Relaxed structures from a DFT study of MeSO3H adsorbed on W(110), with half a layer of O in threefold hollows (2×1)

They can include metastable forms and reference structures, such as a clean host or a free molecule. Learned potentials proposed many of the starting structures, and made any amorphous part.

A slab (CH4O11SW64), relaxed in r2SCAN+rVV10 with the first 32 atoms held:
81
Lattice="10.9511 0 0 -3.6504 10.3248 0 0 0 29" pbc="T T F"
W 0.913 1.291 5
W 3.65 1.291 5
W 6.388 1.291 5
W 9.126 1.291 5
W 0 3.872 5
W 2.738 3.872 5
W 5.476 3.872 5
W 8.213 3.872 5
W -0.913 6.453 5
W 1.825 6.453 5
W 4.563 6.453 5
W 7.301 6.453 5
W -1.825 9.034 5
W 0.913 9.034 5
W 3.65 9.034 5
W 6.388 9.034 5
W 0 0 7.235
W 2.738 0 7.235
W 5.476 0 7.235
W 8.213 0 7.235
W -0.913 2.581 7.235
W 1.825 2.581 7.235
W 4.563 2.581 7.235
W 7.301 2.581 7.235
W -1.825 5.162 7.235
W 0.913 5.162 7.235
W 3.65 5.162 7.235
W 6.388 5.162 7.235
W -2.738 7.744 7.235
W 0 7.744 7.235
W 2.738 7.744 7.235
W 5.476 7.744 7.235
W 9.104 1.302 9.45
W 0.904 1.302 9.496
W 3.635 1.307 9.461
W 6.378 1.301 9.497
W -0.009 3.88 9.496
W 2.718 3.88 9.462
W 5.467 3.881 9.5
W 8.198 3.885 9.457
W -0.929 6.472 9.502
W 1.807 6.466 9.453
W 4.549 6.452 9.498
W 7.279 6.466 9.47
W -1.83 9.043 9.509
W 0.898 9.046 9.46
W 3.65 9.038 9.499
W 6.38 9.04 9.474
W 10.852 0.136 11.633
W 3.512 5.252 11.641
W 5.377 0.085 11.658
W 1.841 2.558 11.721
W 7.319 2.56 11.714
W 4.462 2.665 11.666
W 9.94 2.654 11.663
W 0.928 5.134 11.713
W 6.396 5.123 11.702
W 9.011 5.262 11.663
W 0.018 7.727 11.712
W 2.656 7.835 11.661
W 5.497 7.758 11.745
W 8.144 7.769 11.73
W -0.896 10.297 11.712
W 4.567 10.311 11.708
O 1.342 0.903 12.861
O 6.816 0.917 12.854
O 0.407 3.487 12.857
O 5.899 3.486 12.856
O -0.474 6.065 12.852
O -1.356 8.671 12.884
O 4.076 8.674 12.881
O 5.001 6.015 12.997
O 6.876 8.149 13.46
H 5.13 6.225 13.974
S 6.976 7.658 14.953
O 8.211 6.978 15.165
O 5.738 6.957 15.255
H -3.123 9.765 15.473
H 6.033 9.713 15.566
C 6.961 9.197 15.806
H 7.023 8.978 16.871

A slab (CH4O11SW64), relaxed in r2SCAN+rVV10 with the first 32 atoms held:
81
Lattice="10.9511 0 0 -3.6504 10.3248 0 0 0 29" pbc="T T F"
W 0.913 1.291 5
W 3.65 1.291 5
W 6.388 1.291 5
W 9.126 1.291 5
W 0 3.872 5
W 2.738 3.872 5
W 5.476 3.872 5
W 8.213 3.872 5
W -0.913 6.453 5
W 1.825 6.453 5
W 4.563 6.453 5
W 7.301 6.453 5
W -1.825 9.034 5
W 0.913 9.034 5
W 3.65 9.034 5
W 6.388 9.034 5
W 0 0 7.235
W 2.738 0 7.235
W 5.476 0 7.235
W 8.213 0 7.235
W -0.913 2.581 7.235
W 1.825 2.581 7.235
W 4.563 2.581 7.235
W 7.301 2.581 7.235
W -1.825 5.162 7.235
W 0.913 5.162 7.235
W 3.65 5.162 7.235
W 6.388 5.162 7.235
W -2.738 7.744 7.235
W 0 7.744 7.235
W 2.738 7.744 7.235
W 5.476 7.744 7.235
W 0.902 1.296 9.493
W 3.635 1.302 9.459
W 6.379 1.3 9.498
W 9.105 1.299 9.457
W -0.016 3.872 9.491
W 2.718 3.884 9.467
W 5.457 3.894 9.509
W 8.195 3.884 9.456
W -0.914 6.457 9.497
W 1.813 6.459 9.476
W 4.559 6.463 9.516
W 7.283 6.464 9.46
W -1.834 9.043 9.498
W 0.894 9.045 9.455
W 3.64 9.045 9.497
W 6.375 9.051 9.457
W 9.938 2.671 11.649
W 2.643 7.868 11.638
W 5.378 0.082 11.665
W 10.855 0.088 11.665
W 1.823 2.542 11.698
W 7.309 2.562 11.713
W 4.458 2.673 11.667
W 0.913 5.146 11.74
W 6.414 5.136 11.718
W 3.537 5.18 11.713
W 9.025 5.257 11.661
W 0.005 7.726 11.712
W 5.493 7.742 11.701
W 8.116 7.828 11.664
W -0.889 10.302 11.715
W 4.581 10.308 11.716
O 1.337 0.902 12.855
O 6.817 0.913 12.854
O 0.421 3.447 12.871
O 5.914 3.488 12.873
O -0.506 6.082 12.863
O -1.404 8.659 12.855
O 4.095 8.654 12.858
O 5.054 6.069 12.996
O 2.341 5.528 13.476
H 4.791 6.024 13.981
H 3.08 3.171 14.853
S 2.561 5.456 15.024
H 1.334 3.47 15.161
O 3.962 5.8 15.246
C 2.353 3.754 15.42
O 1.565 6.234 15.677
H 2.533 3.66 16.49

A slab (CH4O11SW64), relaxed in r2SCAN+rVV10 with the first 32 atoms held:
81
Lattice="10.9511 0 0 -3.6504 10.3248 0 0 0 29" pbc="T T F"
W 0.913 1.291 5
W 3.65 1.291 5
W 6.388 1.291 5
W 9.126 1.291 5
W 0 3.872 5
W 2.738 3.872 5
W 5.476 3.872 5
W 8.213 3.872 5
W -0.913 6.453 5
W 1.825 6.453 5
W 4.563 6.453 5
W 7.301 6.453 5
W -1.825 9.034 5
W 0.913 9.034 5
W 3.65 9.034 5
W 6.388 9.034 5
W 0 0 7.235
W 2.738 0 7.235
W 5.476 0 7.235
W 8.213 0 7.235
W -0.913 2.581 7.235
W 1.825 2.581 7.235
W 4.563 2.581 7.235
W 7.301 2.581 7.235
W -1.825 5.162 7.235
W 0.913 5.162 7.235
W 3.65 5.162 7.235
W 6.388 5.162 7.235
W -2.738 7.744 7.235
W 0 7.744 7.235
W 2.738 7.744 7.235
W 5.476 7.744 7.235
W 0.898 1.29 9.497
W 3.628 1.305 9.468
W 6.372 1.31 9.501
W 9.108 1.304 9.453
W -0.001 3.876 9.499
W 2.729 3.88 9.475
W 5.47 3.881 9.51
W 8.199 3.883 9.459
W -0.923 6.463 9.497
W 1.804 6.465 9.452
W 4.554 6.464 9.498
W 7.285 6.469 9.462
W -1.834 9.043 9.499
W 0.898 9.047 9.456
W 3.642 9.043 9.497
W 6.37 9.043 9.462
W 10.816 0.093 11.641
W 3.549 5.297 11.642
W 5.361 0.103 11.659
W 1.843 2.596 11.741
W 4.491 2.606 11.724
W 7.32 2.563 11.708
W 9.956 2.671 11.661
W 6.405 5.133 11.711
W 0.913 5.151 11.711
W 9.025 5.246 11.659
W 0.019 7.724 11.715
W 5.492 7.721 11.721
W 2.64 7.816 11.664
W 8.114 7.83 11.665
W -0.902 10.29 11.703
W 4.578 10.299 11.715
O 6.826 0.9 12.865
O 0.421 3.513 12.877
O 5.947 3.5 12.887
O -0.492 6.082 12.851
O 4.997 6.071 12.856
O -1.403 8.651 12.855
O 4.059 8.65 12.856
O 1.362 0.859 12.994
O 3.221 3.03 13.447
H 1.538 1.069 13.97
H 4.976 1.437 14.971
S 3.084 2.837 15.004
O 2.184 1.712 15.22
H 5.387 3.157 15.259
C 4.699 2.349 15.498
O 2.741 4.085 15.598
H 4.645 2.178 16.572

A slab (CH4O11SW64), relaxed in r2SCAN+rVV10 with the first 32 atoms held:
81
Lattice="10.9511 0 0 -3.6504 10.3248 0 0 0 29" pbc="T T F"
W 0.913 1.291 5
W 3.65 1.291 5
W 6.388 1.291 5
W 9.126 1.291 5
W 0 3.872 5
W 2.738 3.872 5
W 5.476 3.872 5
W 8.213 3.872 5
W -0.913 6.453 5
W 1.825 6.453 5
W 4.563 6.453 5
W 7.301 6.453 5
W -1.825 9.034 5
W 0.913 9.034 5
W 3.65 9.034 5
W 6.388 9.034 5
W 0 0 7.235
W 2.738 0 7.235
W 5.476 0 7.235
W 8.213 0 7.235
W -0.913 2.581 7.235
W 1.825 2.581 7.235
W 4.563 2.581 7.235
W 7.301 2.581 7.235
W -1.825 5.162 7.235
W 0.913 5.162 7.235
W 3.65 5.162 7.235
W 6.388 5.162 7.235
W -2.738 7.744 7.235
W 0 7.744 7.235
W 2.738 7.744 7.235
W 5.476 7.744 7.235
W 0.899 1.29 9.488
W 3.632 1.303 9.49
W 6.365 1.313 9.518
W 9.11 1.301 9.457
W -0.01 3.882 9.495
W 2.724 3.882 9.463
W 5.463 3.883 9.509
W 8.191 3.888 9.463
W -0.93 6.463 9.499
W 1.808 6.468 9.454
W 4.555 6.46 9.502
W 7.281 6.467 9.46
W -1.841 9.038 9.486
W 0.892 9.04 9.458
W 3.649 9.04 9.491
W 6.373 9.042 9.457
W 3.548 5.247 11.644
W 2.733 0.01 11.734
W 5.421 0.01 11.668
W 10.884 0.114 11.66
W 1.771 2.628 11.693
W 7.304 2.552 11.717
W 9.919 2.682 11.656
W 6.383 5.115 11.712
W 0.901 5.185 11.696
W 9.014 5.256 11.67
W 0.009 7.739 11.712
W 5.505 7.715 11.714
W 2.65 7.846 11.672
W 8.122 7.856 11.652
W 4.591 10.3 11.705
W 4.428 2.63 11.758
O 4.193 0.91 12.946
O 6.875 0.89 12.867
O 1.335 0.96 12.895
O 0.387 3.528 12.923
O 5.959 3.486 12.92
O -0.499 6.088 12.861
O 4.974 6.063 12.857
O 4.103 8.635 12.867
O -1.368 8.655 12.875
O 3.108 3.253 13.431
H 0.888 3.415 14.401
S 2.823 2.647 14.868
O 1.48 3.397 15.241
H 4.969 3.277 15.495
H 3.826 4.662 15.544
C 3.978 3.615 15.803
H 3.811 3.424 16.863

A slab (CH4O11SW64), relaxed in r2SCAN+rVV10 with the first 32 atoms held:
81
Lattice="10.9511 0 0 -3.6504 10.3248 0 0 0 29" pbc="T T F"
W 0.913 1.291 5
W 3.65 1.291 5
W 6.388 1.291 5
W 9.126 1.291 5
W 0 3.872 5
W 2.738 3.872 5
W 5.476 3.872 5
W 8.213 3.872 5
W -0.913 6.453 5
W 1.825 6.453 5
W 4.563 6.453 5
W 7.301 6.453 5
W -1.825 9.034 5
W 0.913 9.034 5
W 3.65 9.034 5
W 6.388 9.034 5
W 0 0 7.235
W 2.738 0 7.235
W 5.476 0 7.235
W 8.213 0 7.235
W -0.913 2.581 7.235
W 1.825 2.581 7.235
W 4.563 2.581 7.235
W 7.301 2.581 7.235
W -1.825 5.162 7.235
W 0.913 5.162 7.235
W 3.65 5.162 7.235
W 6.388 5.162 7.235
W -2.738 7.744 7.235
W 0 7.744 7.235
W 2.738 7.744 7.235
W 5.476 7.744 7.235
W 0.904 1.29 9.49
W 3.633 1.305 9.474
W 6.362 1.314 9.509
W 9.104 1.3 9.451
W 0.001 3.872 9.497
W 2.73 3.881 9.483
W 5.456 3.893 9.522
W 8.196 3.884 9.454
W -0.912 6.453 9.5
W 1.811 6.462 9.457
W 4.567 6.476 9.494
W 7.286 6.469 9.457
W -1.833 9.038 9.497
W 0.896 9.045 9.457
W 3.64 9.05 9.491
W 6.373 9.051 9.452
W 9.92 2.651 11.643
W 2.656 7.843 11.642
W 5.368 0.086 11.671
W 10.848 0.078 11.653
W 1.815 2.526 11.719
W 7.3 2.562 11.71
W 0.922 5.13 11.725
W 6.417 5.127 11.708
W 9.02 5.248 11.66
W 3.513 5.272 11.651
W 0.026 7.709 11.714
W 5.487 7.751 11.694
W 8.119 7.824 11.662
W -0.903 10.277 11.708
W 4.57 10.305 11.71
W 4.457 2.625 11.755
O 1.325 0.857 12.864
O 6.815 0.908 12.861
O 0.388 3.449 12.856
O 5.949 3.505 12.892
O -0.487 6.057 12.866
O -1.392 8.63 12.858
O 4.096 8.66 12.863
O 5.113 6.062 13.031
O 3.249 2.788 13.703
O 2.553 5.135 13.705
H 5.061 5.881 13.986
S 3.071 4.012 14.568
H 0.902 3.326 15.059
O 4.248 4.399 15.288
C 1.766 3.6 15.663
H 2.111 2.77 16.276
H 1.568 4.481 16.271

A slab (CH4O11SW64), relaxed in r2SCAN+rVV10 with the first 32 atoms held:
81
Lattice="10.9511 0 0 -3.6504 10.3248 0 0 0 29" pbc="T T F"
W 0.913 1.291 5
W 3.65 1.291 5
W 6.388 1.291 5
W 9.126 1.291 5
W 0 3.872 5
W 2.738 3.872 5
W 5.476 3.872 5
W 8.213 3.872 5
W -0.913 6.453 5
W 1.825 6.453 5
W 4.563 6.453 5
W 7.301 6.453 5
W -1.825 9.034 5
W 0.913 9.034 5
W 3.65 9.034 5
W 6.388 9.034 5
W 0 0 7.235
W 2.738 0 7.235
W 5.476 0 7.235
W 8.213 0 7.235
W -0.913 2.581 7.235
W 1.825 2.581 7.235
W 4.563 2.581 7.235
W 7.301 2.581 7.235
W -1.825 5.162 7.235
W 0.913 5.162 7.235
W 3.65 5.162 7.235
W 6.388 5.162 7.235
W -2.738 7.744 7.235
W 0 7.744 7.235
W 2.738 7.744 7.235
W 5.476 7.744 7.235
W 9.111 1.313 9.45
W 0.905 1.299 9.497
W 3.635 1.299 9.458
W 6.38 1.304 9.496
W -0.009 3.881 9.495
W 2.719 3.876 9.455
W 5.463 3.884 9.504
W 8.19 3.887 9.462
W -0.921 6.461 9.497
W 1.812 6.471 9.473
W 4.544 6.472 9.506
W 7.28 6.462 9.459
W -1.829 9.042 9.495
W 0.91 9.038 9.472
W 3.643 9.047 9.501
W 6.375 9.048 9.452
W 5.385 0.08 11.649
W 3.538 5.219 11.635
W 10.861 0.084 11.651
W 1.843 2.546 11.715
W 7.309 2.563 11.716
W 4.466 2.658 11.67
W 9.935 2.664 11.656
W 0.918 5.12 11.703
W 6.391 5.142 11.73
W 9.009 5.24 11.665
W -0.01 7.707 11.705
W 5.49 7.729 11.691
W 8.1 7.828 11.659
W -0.889 10.296 11.714
W 4.584 10.311 11.687
W 2.617 7.787 11.783
O 0.417 3.476 12.848
O -0.492 6.056 12.846
O 1.335 0.9 12.854
O 6.825 0.901 12.856
O 5.89 3.486 12.869
O 4.963 6.072 12.913
O -1.403 8.641 12.852
O 4.19 8.722 12.876
O 2.188 7.343 13.914
H 4.521 6.529 14.287
H 3.57 9.588 14.934
O 4.211 6.842 15.216
S 2.776 7.404 15.272
C 2.991 9.091 15.709
H 1.994 9.521 15.792
O 2.017 6.743 16.274
H 3.497 9.115 16.672

A slab (CH4O11SW64), relaxed in r2SCAN+rVV10 with the first 32 atoms held:
81
Lattice="10.9511 0 0 -3.6504 10.3248 0 0 0 29" pbc="T T F"
W 0.913 1.291 5
W 3.65 1.291 5
W 6.388 1.291 5
W 9.126 1.291 5
W 0 3.872 5
W 2.738 3.872 5
W 5.476 3.872 5
W 8.213 3.872 5
W -0.913 6.453 5
W 1.825 6.453 5
W 4.563 6.453 5
W 7.301 6.453 5
W -1.825 9.034 5
W 0.913 9.034 5
W 3.65 9.034 5
W 6.388 9.034 5
W 0 0 7.235
W 2.738 0 7.235
W 5.476 0 7.235
W 8.213 0 7.235
W -0.913 2.581 7.235
W 1.825 2.581 7.235
W 4.563 2.581 7.235
W 7.301 2.581 7.235
W -1.825 5.162 7.235
W 0.913 5.162 7.235
W 3.65 5.162 7.235
W 6.388 5.162 7.235
W -2.738 7.744 7.235
W 0 7.744 7.235
W 2.738 7.744 7.235
W 5.476 7.744 7.235
W 0.903 1.298 9.498
W 3.636 1.308 9.469
W 6.369 1.312 9.505
W 9.105 1.3 9.46
W -0.003 3.879 9.496
W 2.735 3.876 9.473
W 5.468 3.885 9.503
W 8.198 3.885 9.454
W -0.921 6.461 9.497
W 1.809 6.462 9.457
W 4.555 6.466 9.497
W 7.285 6.474 9.453
W -1.836 9.042 9.493
W 0.894 9.04 9.453
W 3.638 9.046 9.503
W 6.365 9.05 9.463
W 5.357 0.067 11.634
W 3.56 5.252 11.648
W 10.836 0.078 11.667
W 1.815 2.546 11.704
W 7.314 2.565 11.697
W 9.925 2.665 11.661
W 0.935 5.133 11.715
W 6.409 5.144 11.698
W 9.036 5.245 11.653
W 0.018 7.709 11.713
W 5.485 7.729 11.718
W 2.638 7.822 11.671
W 8.11 7.83 11.657
W -0.911 10.284 11.693
W 4.563 10.305 11.73
W 4.447 2.618 11.782
O 4.994 6.072 12.845
O 1.343 0.891 12.858
O 6.788 0.906 12.916
O 0.423 3.478 12.853
O 6.003 3.549 12.872
O -0.49 6.063 12.854
O -1.401 8.638 12.856
O 4.061 8.65 12.869
O 3.872 2.457 13.916
H 6.203 1.321 14.278
H 0.195 10.045 14.634
O 5.829 1.621 15.182
S 4.322 1.946 15.228
C 3.535 0.388 15.44
H 2.46 0.557 15.392
O 4.061 2.788 16.339
H 0.184 10.319 16.409

A slab (CH4O11SW64), relaxed in rev-vdW-DF2 with the first 32 atoms held:
81
Lattice="10.9873 0 0 -3.6624 10.3589 0 0 0 29.0957" pbc="T T F"
W 0.916 1.295 5.017
W 3.662 1.295 5.017
W 6.409 1.295 5.017
W 9.156 1.295 5.017
W 0 3.885 5.017
W 2.747 3.885 5.017
W 5.494 3.885 5.017
W 8.24 3.885 5.017
W -0.916 6.474 5.017
W 1.831 6.474 5.017
W 4.578 6.474 5.017
W 7.325 6.474 5.017
W -1.831 9.064 5.017
W 0.916 9.064 5.017
W 3.662 9.064 5.017
W 6.409 9.064 5.017
W 0 0 7.259
W 2.747 0 7.259
W 5.494 0 7.259
W 8.24 0 7.259
W -0.916 2.59 7.259
W 1.831 2.59 7.259
W 4.578 2.59 7.259
W 7.325 2.59 7.259
W -1.831 5.179 7.259
W 0.916 5.179 7.259
W 3.662 5.179 7.259
W 6.409 5.179 7.259
W -2.747 7.77 7.259
W 0 7.77 7.259
W 2.747 7.77 7.259
W 5.494 7.77 7.259
W 0.907 1.303 9.526
W 3.646 1.306 9.487
W 6.4 1.309 9.526
W 9.14 1.32 9.478
W -0.01 3.894 9.525
W 2.726 3.89 9.483
W 5.478 3.897 9.534
W 8.216 3.902 9.491
W -0.926 6.482 9.526
W 1.817 6.495 9.501
W 4.558 6.494 9.534
W 7.303 6.485 9.488
W -1.837 9.072 9.525
W 0.912 9.069 9.501
W 3.652 9.076 9.531
W 6.394 9.08 9.481
W 5.4 0.086 11.687
W 10.893 0.093 11.688
W 1.843 2.56 11.746
W 7.326 2.576 11.749
W 4.475 2.674 11.708
W 9.962 2.679 11.695
W 0.914 5.143 11.736
W 3.545 5.242 11.67
W 9.034 5.263 11.703
W -0.018 7.735 11.736
W 5.5 7.758 11.723
W 8.12 7.86 11.698
W -0.897 10.334 11.747
W 4.594 10.351 11.721
W 6.406 5.164 11.762
W 2.617 7.819 11.821
O 1.343 0.907 12.898
O 6.849 0.91 12.901
O 0.421 3.491 12.894
O 5.911 3.502 12.915
O -0.495 6.08 12.891
O -1.408 8.674 12.897
O 4.203 8.756 12.918
O 4.984 6.096 12.957
O 2.182 7.372 13.965
H 4.532 6.524 14.348
H 3.641 9.59 15.015
O 4.207 6.813 15.292
S 2.77 7.416 15.338
C 3.027 9.111 15.784
H 2.034 9.574 15.847
O 1.985 6.764 16.343
H 3.517 9.115 16.765

A slab (CH4O11SW64), relaxed in vdW-DF2 with the first 32 atoms held:
81
Lattice="11.2424 0 0 -3.7475 10.5994 0 0 0 29.7714" pbc="T T F"
W 0.937 1.325 5.133
W 3.747 1.325 5.133
W 6.558 1.325 5.133
W 9.369 1.325 5.133
W 0 3.975 5.133
W 2.811 3.975 5.133
W 5.622 3.975 5.133
W 8.431 3.975 5.133
W -0.937 6.625 5.133
W 1.873 6.625 5.133
W 4.684 6.625 5.133
W 7.495 6.625 5.133
W -1.874 9.274 5.133
W 0.937 9.274 5.133
W 3.747 9.274 5.133
W 6.558 9.274 5.133
W 0 0 7.428
W 2.811 0 7.428
W 5.622 0 7.428
W 8.431 0 7.428
W -0.937 2.65 7.428
W 1.873 2.65 7.428
W 4.684 2.65 7.428
W 7.495 2.65 7.428
W -1.874 5.299 7.428
W 0.937 5.299 7.428
W 3.747 5.299 7.428
W 6.558 5.299 7.428
W -2.811 7.95 7.428
W 0 7.95 7.428
W 2.811 7.95 7.428
W 5.622 7.95 7.428
W 3.731 1.336 9.71
W 9.352 1.349 9.699
W 2.79 3.982 9.706
W 8.407 3.992 9.713
W 1.859 6.646 9.724
W 7.473 6.635 9.709
W -1.878 9.283 9.749
W 0.931 9.282 9.721
W 6.542 9.29 9.703
W 0.93 1.334 9.751
W 6.551 1.338 9.752
W -0.007 3.986 9.75
W 5.609 3.987 9.758
W -0.944 6.634 9.751
W 4.668 6.643 9.759
W 3.738 9.285 9.76
W 3.62 5.364 11.95
W 5.513 0.087 11.964
W 11.136 0.096 11.961
W 1.904 2.611 12.025
W 7.515 2.625 12.028
W 4.57 2.735 11.982
W 10.184 2.74 11.969
W 0.955 5.253 12.015
W 6.573 5.274 12.039
W 9.234 5.384 11.975
W 0.001 7.906 12.014
W 5.649 7.926 12.003
W 8.3 8.041 11.971
W -0.9 10.565 12.025
W 4.72 10.583 12
W 2.664 8.004 12.078
O 1.378 0.917 13.178
O 7.009 0.918 13.184
O 0.433 3.562 13.173
O 6.052 3.571 13.194
O -0.506 6.21 13.169
O 5.103 6.228 13.229
O -1.437 8.864 13.176
O 4.299 8.943 13.191
O 2.247 7.527 14.383
H 4.608 6.69 14.796
H 3.784 9.754 15.369
O 4.303 6.94 15.723
S 2.84 7.6 15.755
C 3.175 9.326 16.16
H 2.206 9.82 16.224
O 2.075 6.993 16.817
H 3.681 9.337 17.122

A slab (CH4O11SW64), relaxed in rev-vdW-DF2 with the first 32 atoms held:
81
Lattice="10.9873 0 0 -3.6624 10.3589 0 0 0 29.0957" pbc="T T F"
W 0.916 1.295 5.017
W 3.662 1.295 5.017
W 6.409 1.295 5.017
W 9.156 1.295 5.017
W 0 3.885 5.017
W 2.747 3.885 5.017
W 5.494 3.885 5.017
W 8.24 3.885 5.017
W -0.916 6.474 5.017
W 1.831 6.474 5.017
W 4.578 6.474 5.017
W 7.325 6.474 5.017
W -1.831 9.064 5.017
W 0.916 9.064 5.017
W 3.662 9.064 5.017
W 6.409 9.064 5.017
W 0 0 7.259
W 2.747 0 7.259
W 5.494 0 7.259
W 8.24 0 7.259
W -0.916 2.59 7.259
W 1.831 2.59 7.259
W 4.578 2.59 7.259
W 7.325 2.59 7.259
W -1.831 5.179 7.259
W 0.916 5.179 7.259
W 3.662 5.179 7.259
W 6.409 5.179 7.259
W -2.747 7.77 7.259
W 0 7.77 7.259
W 2.747 7.77 7.259
W 5.494 7.77 7.259
W 0.901 1.294 9.516
W 3.644 1.309 9.519
W 6.385 1.318 9.546
W 9.139 1.307 9.485
W -0.01 3.893 9.525
W 2.733 3.896 9.493
W 5.48 3.897 9.538
W 8.217 3.902 9.491
W -0.933 6.485 9.529
W 1.813 6.492 9.482
W 4.569 6.482 9.53
W 7.305 6.49 9.489
W -1.848 9.068 9.514
W 0.893 9.071 9.487
W 3.658 9.07 9.52
W 6.393 9.073 9.485
W 5.44 0.014 11.704
W 10.912 0.12 11.696
W 1.77 2.641 11.729
W 7.321 2.562 11.749
W 9.945 2.699 11.694
W 6.396 5.133 11.742
W 0.896 5.206 11.729
W 3.554 5.273 11.679
W 9.037 5.28 11.707
W 5.519 7.743 11.745
W 0.005 7.771 11.746
W 2.656 7.876 11.71
W 8.145 7.893 11.688
W 4.603 10.336 11.737
W 2.734 0.02 11.767
W 4.44 2.639 11.796
O 6.904 0.895 12.913
O 1.332 0.967 12.94
O -0.502 6.114 12.905
O 4.994 6.085 12.901
O -1.372 8.69 12.92
O 4.121 8.665 12.911
O 4.205 0.909 12.994
O 0.383 3.543 12.968
O 5.983 3.499 12.965
O 3.11 3.264 13.452
H 0.886 3.413 14.458
S 2.83 2.604 14.907
O 1.49 3.38 15.303
H 5.009 3.201 15.513
H 3.878 4.613 15.602
C 4.02 3.552 15.844
H 3.863 3.345 16.91

A slab (CH4O11SW64), relaxed in vdW-DF2 with the first 32 atoms held:
81
Lattice="11.2424 0 0 -3.7475 10.5994 0 0 0 29.7714" pbc="T T F"
W 0.937 1.325 5.133
W 3.747 1.325 5.133
W 6.558 1.325 5.133
W 9.369 1.325 5.133
W 0 3.975 5.133
W 2.811 3.975 5.133
W 5.622 3.975 5.133
W 8.431 3.975 5.133
W -0.937 6.625 5.133
W 1.873 6.625 5.133
W 4.684 6.625 5.133
W 7.495 6.625 5.133
W -1.874 9.274 5.133
W 0.937 9.274 5.133
W 3.747 9.274 5.133
W 6.558 9.274 5.133
W 0 0 7.428
W 2.811 0 7.428
W 5.622 0 7.428
W 8.431 0 7.428
W -0.937 2.65 7.428
W 1.873 2.65 7.428
W 4.684 2.65 7.428
W 7.495 2.65 7.428
W -1.874 5.299 7.428
W 0.937 5.299 7.428
W 3.747 5.299 7.428
W 6.558 5.299 7.428
W -2.811 7.95 7.428
W 0 7.95 7.428
W 2.811 7.95 7.428
W 5.622 7.95 7.428
W 0.926 1.326 9.745
W 3.73 1.339 9.744
W 9.352 1.337 9.708
W 2.795 3.985 9.711
W 8.408 3.993 9.714
W 1.856 6.641 9.707
W 7.475 6.64 9.708
W -1.888 9.279 9.736
W 0.914 9.278 9.707
W 3.744 9.283 9.745
W 6.541 9.283 9.704
W 6.532 1.35 9.777
W -0.006 3.983 9.75
W 5.609 3.988 9.765
W -0.951 6.634 9.755
W 4.678 6.632 9.754
W 3.642 5.384 11.947
W 2.811 0.004 12.041
W 11.159 0.113 11.969
W 7.514 2.613 12.028
W 1.827 2.698 12.004
W 10.165 2.756 11.971
W 6.571 5.245 12.023
W 0.944 5.313 12.012
W 9.241 5.404 11.979
W 0.021 7.94 12.023
W 5.667 7.918 12.021
W 2.71 8.074 11.986
W 8.327 8.073 11.955
W 1.816 10.594 11.977
W 4.729 10.569 12.012
W 4.52 2.724 12.064
O 7.075 0.909 13.189
O 1.355 0.975 13.212
O 0.382 3.608 13.232
O 6.131 3.578 13.24
O -0.506 6.239 13.185
O 5.107 6.215 13.174
O -1.398 8.877 13.199
O 4.229 8.852 13.194
O 4.317 0.928 13.274
O 3.165 3.304 13.936
H 0.875 3.441 15.078
S 2.858 2.611 15.328
O 1.522 3.447 15.838
H 5.043 3.087 16.079
H 3.972 4.526 16.219
C 4.066 3.455 16.394
H 3.855 3.188 17.428
